Relaxed surfaces of MnCoAs2 (P-3m1)

Miller indices refer to the conventional cell with roughly a = 3.7 Å, c = 5.3 Å. A slab's termination, or an adsorbate's site, needn't be the most stable one. Unless it was free, the lattice is the bulk crystal's, which may come from another functional.

A (01-11) slab (16 As, 8 Co and 8 Mn atoms, net moment 31.2 μB), relaxed in RPBE:
32
Lattice="3.7461 0 0 0 12.2708 0 0 0 25.2943" pbc="T T F"
As 1.873 1.574 8.124
As 1.873 10.421 8.248
Mn 0 12.101 8.331
As 0 4.365 8.499
As 0 7.811 8.736
Mn 1.873 6.201 8.84
Co 0 2.13 9.476
Co 0 9.968 9.811
Co 1.873 3.936 10.045
As 0 12.204 10.906
Mn 1.873 1.732 11.25
As 1.873 5.997 11.328
Mn 0 7.8 11.289
As 1.873 9.635 11.314
As 0 3.551 11.513
Co 1.873 11.77 12.464
Co 0 5.647 12.83
As 1.873 1.596 13.781
Mn 0 3.414 14.044
As 0 7.783 13.98
Mn 1.873 9.617 14.006
As 0 11.42 13.966
As 1.873 5.213 14.389
Co 0 1.21 15.249
Co 1.873 7.449 15.484
Co 1.873 3.017 15.819
Mn 0 11.216 16.454
As 1.873 9.607 16.559
As 1.873 0.781 16.796
Mn 1.873 5.316 16.963
As 0 6.996 17.046
As 0 3.572 17.17

A (01-11) slab with H added as an adsorbate (32 As, 16 Co, 1 H and 16 Mn atoms, net moment 63.2 μB), relaxed in RPBE with the first 34 atoms held:
65
Lattice="7.4922 0 0 0 12.2708 0 0 0 25.2943" pbc="T T F"
As 1.873 1.574 6.874
As 5.619 1.574 6.874
As 1.873 10.421 6.998
As 5.619 10.421 6.998
Mn 0 12.101 7.081
Mn 3.746 12.101 7.081
As 0 4.365 7.249
As 3.746 4.365 7.249
As 0 7.811 7.486
As 3.746 7.811 7.486
Mn 1.873 6.201 7.59
Mn 5.619 6.201 7.59
Co 0 2.13 8.226
Co 3.746 2.13 8.226
Co 0 9.968 8.561
Co 3.746 9.968 8.561
Co 1.873 3.936 8.795
Co 5.619 3.936 8.795
As 0 12.204 9.656
As 3.746 12.204 9.656
Mn 1.873 1.732 10
Mn 5.619 1.732 10
Mn 0 7.8 10.039
Mn 3.746 7.8 10.039
As 1.873 5.997 10.078
As 5.619 5.997 10.078
As 1.873 9.635 10.064
As 5.619 9.635 10.064
As 0 3.551 10.263
As 3.746 3.551 10.263
Co 1.873 11.77 11.214
Co 5.619 11.77 11.214
Co 0 5.647 11.58
Co 3.746 5.647 11.58
As 1.862 1.597 12.53
As 5.631 1.597 12.53
As 0 7.798 12.703
As 3.746 7.769 12.75
Mn 1.88 9.612 12.747
Mn 5.612 9.612 12.747
As 0 11.427 12.725
As 3.746 11.41 12.704
Mn 3.746 3.401 12.765
Mn 0 3.442 12.854
As 1.873 5.226 13.13
As 5.619 5.226 13.13
Co 0 1.224 14.029
Co 3.746 1.192 13.961
Co 1.899 7.448 14.288
Co 5.593 7.448 14.288
Co 1.954 3.015 14.577
Co 5.539 3.015 14.577
Mn 0 11.218 15.221
Mn 3.746 11.229 15.188
As 1.901 9.625 15.299
As 5.592 9.625 15.299
As 1.912 0.784 15.545
As 5.58 0.784 15.545
Mn 1.584 5.252 15.681
Mn 5.908 5.252 15.681
As 0 7.136 15.759
As 0 3.328 15.939
As 3.746 3.853 15.944
As 3.746 6.694 15.864
H 0 7.919 17.076

A (01-11) slab with H added as an adsorbate (32 As, 16 Co, 1 H and 16 Mn atoms, net moment 62.5 μB), relaxed in RPBE with the first 34 atoms held:
65
Lattice="7.4922 0 0 0 12.2708 0 0 0 25.2943" pbc="T T F"
As 1.873 1.574 6.874
As 5.619 1.574 6.874
As 1.873 10.421 6.998
As 5.619 10.421 6.998
Mn 0 12.101 7.081
Mn 3.746 12.101 7.081
As 0 4.365 7.249
As 3.746 4.365 7.249
As 0 7.811 7.486
As 3.746 7.811 7.486
Mn 1.873 6.201 7.59
Mn 5.619 6.201 7.59
Co 0 2.13 8.226
Co 3.746 2.13 8.226
Co 0 9.968 8.561
Co 3.746 9.968 8.561
Co 1.873 3.936 8.795
Co 5.619 3.936 8.795
As 0 12.204 9.656
As 3.746 12.204 9.656
Mn 1.873 1.732 10
Mn 5.619 1.732 10
Mn 0 7.8 10.039
Mn 3.746 7.8 10.039
As 1.873 5.997 10.078
As 5.619 5.997 10.078
As 1.873 9.635 10.064
As 5.619 9.635 10.064
As 0 3.551 10.263
As 3.746 3.551 10.263
Co 1.873 11.77 11.214
Co 5.619 11.77 11.214
Co 0 5.647 11.58
Co 3.746 5.647 11.58
As 1.873 1.613 12.51
As 5.619 1.582 12.553
As 0.001 7.784 12.731
As 3.745 7.784 12.731
As 3.75 11.435 12.712
As 7.489 11.435 12.712
Mn 3.767 3.412 12.783
Mn 7.472 3.412 12.783
Mn 1.873 9.631 12.797
Mn 5.619 9.614 12.76
As 1.873 5.2 13.132
As 5.619 5.217 13.139
Co 3.776 1.221 14.042
Co 7.463 1.221 14.042
Co 1.873 7.428 14.226
Co 5.619 7.444 14.239
Co 1.873 3.043 14.486
Co 5.619 3.038 14.568
Mn 0.023 11.171 15.189
Mn 3.723 11.171 15.189
As 5.619 9.601 15.32
As 1.873 9.554 15.355
As 1.873 0.737 15.52
As 5.619 0.765 15.564
Mn 1.873 5.302 15.707
Mn 5.619 5.311 15.72
As 0.006 6.986 15.798
As 3.74 6.986 15.798
As 0.018 3.552 15.881
As 3.728 3.552 15.881
H 1.873 1.091 17.022

A (01-11) slab with S added as an adsorbate (32 As, 16 Co, 16 Mn and 1 S atoms, net moment 62.3 μB), relaxed in RPBE with the first 34 atoms held:
65
Lattice="7.4922 0 0 0 12.2708 0 0 0 25.2943" pbc="T T F"
As 1.873 1.574 6.874
As 5.619 1.574 6.874
As 1.873 10.421 6.998
As 5.619 10.421 6.998
Mn 0 12.101 7.081
Mn 3.746 12.101 7.081
As 0 4.365 7.249
As 3.746 4.365 7.249
As 0 7.811 7.486
As 3.746 7.811 7.486
Mn 1.873 6.201 7.59
Mn 5.619 6.201 7.59
Co 0 2.13 8.226
Co 3.746 2.13 8.226
Co 0 9.968 8.561
Co 3.746 9.968 8.561
Co 1.873 3.936 8.795
Co 5.619 3.936 8.795
As 0 12.204 9.656
As 3.746 12.204 9.656
Mn 1.873 1.732 10
Mn 5.619 1.732 10
Mn 0 7.8 10.039
Mn 3.746 7.8 10.039
As 1.873 5.997 10.078
As 5.619 5.997 10.078
As 1.873 9.635 10.064
As 5.619 9.635 10.064
As 0 3.551 10.263
As 3.746 3.551 10.263
Co 1.873 11.77 11.214
Co 5.619 11.77 11.214
Co 0 5.647 11.58
Co 3.746 5.647 11.58
As 1.862 1.6 12.526
As 5.63 1.6 12.526
Mn 3.746 3.401 12.741
As 0 7.767 12.724
As 3.746 7.809 12.694
Mn 1.847 9.606 12.747
Mn 5.646 9.606 12.747
As 0 11.442 12.721
As 3.746 11.391 12.703
Mn 0 3.444 12.844
As 1.871 5.208 13.17
As 5.621 5.208 13.17
Co 3.746 1.187 13.94
Co 0 1.246 14.053
Co 1.95 7.421 14.257
Co 5.542 7.421 14.257
Co 1.989 3.036 14.553
Co 5.503 3.036 14.553
Mn 0 11.218 15.218
Mn 3.746 11.253 15.184
As 1.932 9.637 15.286
As 5.56 9.637 15.286
As 1.935 0.796 15.548
As 5.557 0.796 15.548
Mn 1.477 5.28 15.745
Mn 6.015 5.28 15.745
As 0 7.429 15.725
As 0 3.192 15.83
As 3.746 6.687 15.817
As 3.746 3.914 15.912
S 0 5.94 17.501

A (01-11) slab (32 As, 16 Co and 16 Mn atoms, net moment 62.5 μB), relaxed in RPBE with the first 34 atoms held:
64
Lattice="7.4922 0 0 0 12.2708 0 0 0 25.2943" pbc="T T F"
As 1.873 1.574 6.874
As 5.619 1.574 6.874
As 1.873 10.421 6.998
As 5.619 10.421 6.998
Mn 0 12.101 7.081
Mn 3.746 12.101 7.081
As 0 4.365 7.249
As 3.746 4.365 7.249
As 0 7.811 7.486
As 3.746 7.811 7.486
Mn 1.873 6.201 7.59
Mn 5.619 6.201 7.59
Co 0 2.13 8.226
Co 3.746 2.13 8.226
Co 0 9.968 8.561
Co 3.746 9.968 8.561
Co 1.873 3.936 8.795
Co 5.619 3.936 8.795
As 0 12.204 9.656
As 3.746 12.204 9.656
Mn 1.873 1.732 10
Mn 5.619 1.732 10
Mn 0 7.8 10.039
Mn 3.746 7.8 10.039
As 1.873 5.997 10.078
As 5.619 5.997 10.078
As 1.873 9.635 10.064
As 5.619 9.635 10.064
As 0 3.551 10.263
As 3.746 3.551 10.263
Co 1.873 11.77 11.214
Co 5.619 11.77 11.214
Co 0 5.647 11.58
Co 3.746 5.647 11.58
As 1.866 1.604 12.534
As 5.626 1.604 12.534
As 3.746 7.801 12.711
As 0 11.437 12.716
As 3.746 11.4 12.714
Mn 0 3.437 12.848
Mn 3.746 3.408 12.779
As 0 7.757 12.765
Mn 1.853 9.611 12.753
Mn 5.639 9.611 12.753
As 1.866 5.223 13.123
As 5.626 5.223 13.123
Co 0 1.217 14.024
Co 3.746 1.19 13.97
Co 1.912 7.439 14.249
Co 5.58 7.439 14.249
Co 1.939 3.018 14.587
Co 5.553 3.018 14.587
Mn 0 11.212 15.204
Mn 3.746 11.214 15.2
As 1.884 9.605 15.303
As 5.609 9.605 15.303
As 1.906 0.782 15.539
As 5.586 0.782 15.539
Mn 1.517 5.297 15.65
Mn 5.975 5.297 15.65
As 3.746 6.654 15.817
As 0 7.214 15.836
As 3.746 3.894 15.897
As 0 3.337 15.972
